Relaxed crystal structures

La4N2S3 (Pnnm), relaxed in HSE06:
{"group": "Pnnm", "cell": {"a": 6.793, "b": 15.556, "c": 4.062}, "sites": [["La", "4g", 0.2176, 0.4351, 0], ["La", "4g", 0.2748, 0.155, 0], ["N", "4g", 0.1252, 0.5827, 0], ["S", "2a", 0, 0, 0], ["S", "4g", 0.2968, 0.7981, 0]]}

Zr2N2S (P-3m1), relaxed in HSE06:
{"group": "P-3m1", "cell": {"a": 3.603, "c": 6.413}, "sites": [["Zr", "2d", "1/3", "2/3", 0.2965], ["N", "2d", "1/3", "2/3", 0.6342], ["S", "1a", 0, 0, 0]]}

Ge2N2S (Cmc21), relaxed in HSE06:
{"group": "Cmc2_1", "cell": {"a": 10.669, "b": 5.797, "c": 5.123}, "sites": [["Ge", "8b", 0.1813, 0.1516, 0.3], ["N", "8b", 0.2144, 0.1295, 0.6488], ["S", "4a", 0, 0.287, 0.1569]]}

Mg5N2S2 (R-3m), relaxed in r2SCAN:
{"group": "R-3m", "cell": {"a": 3.529, "c": 35.11}, "sites": [["Mg", "3a", 0, 0, 0], ["Mg", "6c", 0, 0, 0.4203], ["Mg", "6c", 0, 0, 0.1913], ["N", "6c", 0, 0, 0.1269], ["S", "6c", 0, 0, 0.2898]]}

Mg5N2S2 (Ima2), relaxed in r2SCAN:
{"group": "Ima2", "cell": {"a": 15.75, "b": 6.02, "c": 5.875}, "sites": [["S", "8c", 0.1113, 0.0222, 0.487], ["N", "4a", 0, 0, 0.0015], ["N", "4b", 0.25, 0.9341, 0.9656], ["Mg", "8c", 0.988, 0.2544, 0.2505], ["Mg", "8c", 0.1393, 0.0663, 0.0329], ["Mg", "4b", 0.25, 0.8542, 0.6352]]}

Hf5N4S4 (P2/m), relaxed in HSE06:
{"group": "P2/m", "cell": {"a": 6.186, "b": 3.618, "c": 9.752, "beta": 104.75}, "sites": [["Hf", "1a", 0, 0, 0], ["Hf", "2m", 0.7773, 0, 0.3693], ["Hf", "2n", 0.2797, 0.5, 0.3557], ["N", "2m", 0.1259, 0, 0.4052], ["N", "2n", 0.6361, 0.5, 0.4118], ["S", "2m", 0.3757, 0, 0.1701], ["S", "2n", 0.876, 0.5, 0.148]]}

HfNS (P-3m1), relaxed in r2SCAN:
{"group": "P-3m1", "cell": {"a": 3.624, "c": 8.179}, "sites": [["Hf", "2d", "1/3", "2/3", 0.3394], ["N", "2d", "1/3", "2/3", 0.6054], ["S", "2c", 0, 0, 0.1256]]}

Mg5N2S2 (P-3m1), relaxed in r2SCAN:
{"group": "P-3m1", "cell": {"a": 3.657, "c": 12.313}, "sites": [["Mg", "1a", 0, 0, 0], ["Mg", "2d", "1/3", "2/3", 0.7581], ["Mg", "2d", "1/3", "2/3", 0.4271], ["N", "2d", "1/3", "2/3", 0.6024], ["S", "2d", "1/3", "2/3", 0.1227]]}

Sc4N2S3 (Pnnm), relaxed in HSE06:
{"group": "Pnnm", "cell": {"a": 6.387, "b": 13.56, "c": 3.534}, "sites": [["Sc", "4g", 0.2032, 0.4367, 0], ["Sc", "4g", 0.2942, 0.153, 0], ["N", "4g", 0.1195, 0.5823, 0], ["S", "2a", 0, 0, 0], ["S", "4g", 0.3141, 0.7931, 0]]}
